Relaxed structures: In0.75Ga0.25As/Al0.4375Ga0.5625As0.5Sb0.5 on In0.25Al0.75As(001)

Each layer is strained to the substrate's lattice, and an alloy is one quasirandom cell.

Bulk Al0.4375Ga0.5625As0.5Sb0.5, strained in its (001) plane (7 Al, 8 As, 9 Ga and 8 Sb atoms), relaxed in r2SCAN+rVV10:
32
Lattice="8.1614 0 0 0 8.1614 0 0 0 12.0061" pbc="T T T"
Ga 3.993 4.078 0.649
Ga 0.102 4.186 0.743
Ga 4.076 8.154 0.742
Al 8.159 8.054 0.855
As 2.083 4.122 2.183
Sb 6.094 4.103 2.206
As 2.074 8.124 2.19
As 6.081 8.118 2.194
Al 2.052 2.042 3.507
Ga 6.114 1.922 3.644
Al 2.15 6.125 3.638
Al 5.993 6.237 3.757
Sb 0.042 1.992 5.182
Sb 4.045 2.015 5.204
Sb 0.028 6.159 5.193
As 4.033 6.166 5.211
Al 8.156 4.072 6.747
Ga 4.081 4.19 6.651
Ga 3.986 8.069 6.763
Al 0.13 8.157 6.875
Sb 2.078 4.107 8.306
Sb 6.079 4.117 8.318
As 2.09 8.118 8.323
Sb 6.092 8.134 8.317
Ga 2.142 1.938 9.757
Ga 5.996 2.044 9.87
Al 2.051 6.223 9.875
Ga 6.117 6.129 9.968
Sb 0.023 2.015 11.299
As 4.033 2.006 11.309
As 4.055 6.148 11.312
As 0.033 6.164 11.311

A superlattice of the two layers (11 Al, 36 As, 18 Ga, 19 In and 12 Sb atoms), relaxed in r2SCAN:
96
Lattice="8.1614 0 0 0 8.1614 0 0 0 36.5866" pbc="T T T"
Ga 4.076 4.151 0.673
In 4.05 8.085 0.705
In 8.157 4.089 0.805
In 0.032 8.147 0.843
As 2.18 4.115 2.235
As 5.973 4.108 2.219
As 6.072 8.146 2.318
As 2.094 8.132 2.39
In 2.132 2.081 3.876
In 6.026 2.068 3.852
In 6.052 6.101 3.9
In 2.118 6.08 3.965
As 8.151 2.06 5.333
As 8.138 6.108 5.422
As 4.088 2.049 5.6
As 4.118 6.117 5.654
Ga 4.098 0.024 7.008
In 8.13 0.036 6.969
In 8.129 4.05 6.979
Ga 4.102 4.06 7.01
As 2.133 0.002 8.435
As 2.128 4.076 8.415
As 6.013 0.1 8.531
As 6.024 3.987 8.512
In 2.091 2.052 10.027
Ga 6.052 2.062 10.015
In 2.107 6.106 10.022
In 6.06 6.109 10.02
As 8.052 2.044 11.418
As 0.001 6.122 11.52
As 4.175 2.131 11.599
As 4.088 6.024 11.707
In 4.115 0.028 13.14
In 8.123 0.03 13.066
Ga 4.105 4.048 13.137
In 8.144 4.054 13.076
As 2.014 0.026 14.642
As 2.122 4.041 14.577
As 6.046 4.065 14.625
As 6.146 0.011 14.737
In 2.056 6.108 16.18
In 2.034 2.042 16.252
In 6.13 2.071 16.302
In 6.114 6.086 16.264
As 0.033 6.118 17.832
As 4.056 6.124 17.847
As 4.061 2.027 17.869
As 0.023 2.05 17.909
Ga 0.082 4.116 19.238
Ga 4.013 4.078 19.203
Al 0.012 8.136 19.249
Ga 4.073 8.154 19.247
As 6.113 8.124 20.644
As 2.066 4.109 20.675
Sb 6.109 4.094 20.738
As 2.051 8.135 20.653
Al 2.053 2.036 21.994
Ga 6.118 1.897 22.135
Al 2.124 6.132 22.099
Al 6.017 6.258 22.226
As 4.032 6.177 23.65
Sb 0.046 1.985 23.665
Sb 4.047 2.013 23.68
Sb 0.03 6.163 23.681
Ga 4.084 4.205 25.106
Al 8.154 4.069 25.217
Ga 3.987 8.064 25.223
Al 0.137 8.158 25.354
Sb 2.08 4.107 26.765
Sb 6.077 4.122 26.783
As 2.098 8.112 26.784
Sb 6.093 8.136 26.774
Ga 2.145 1.932 28.208
Ga 5.995 2.041 28.327
Al 2.052 6.223 28.332
Ga 6.12 6.137 28.426
Sb 0.027 2.005 29.754
As 4.031 2 29.758
As 0.037 6.182 29.766
As 4.054 6.154 29.759
Ga 3.99 4.078 31.086
Ga 0.116 4.191 31.174
Ga 4.076 8.153 31.203
Al 8.16 8.057 31.342
As 2.085 4.124 32.62
Sb 6.101 4.106 32.606
As 2.091 8.118 32.67
As 6.064 8.114 32.674
Al 2.061 2.057 33.959
Ga 6.112 1.959 34.075
Al 2.171 6.103 34.106
Al 5.965 6.191 34.199
Sb 0.036 2.018 35.59
Sb 4.056 2.109 35.641
Sb 0.01 6.135 35.576
As 4.043 6.04 35.687
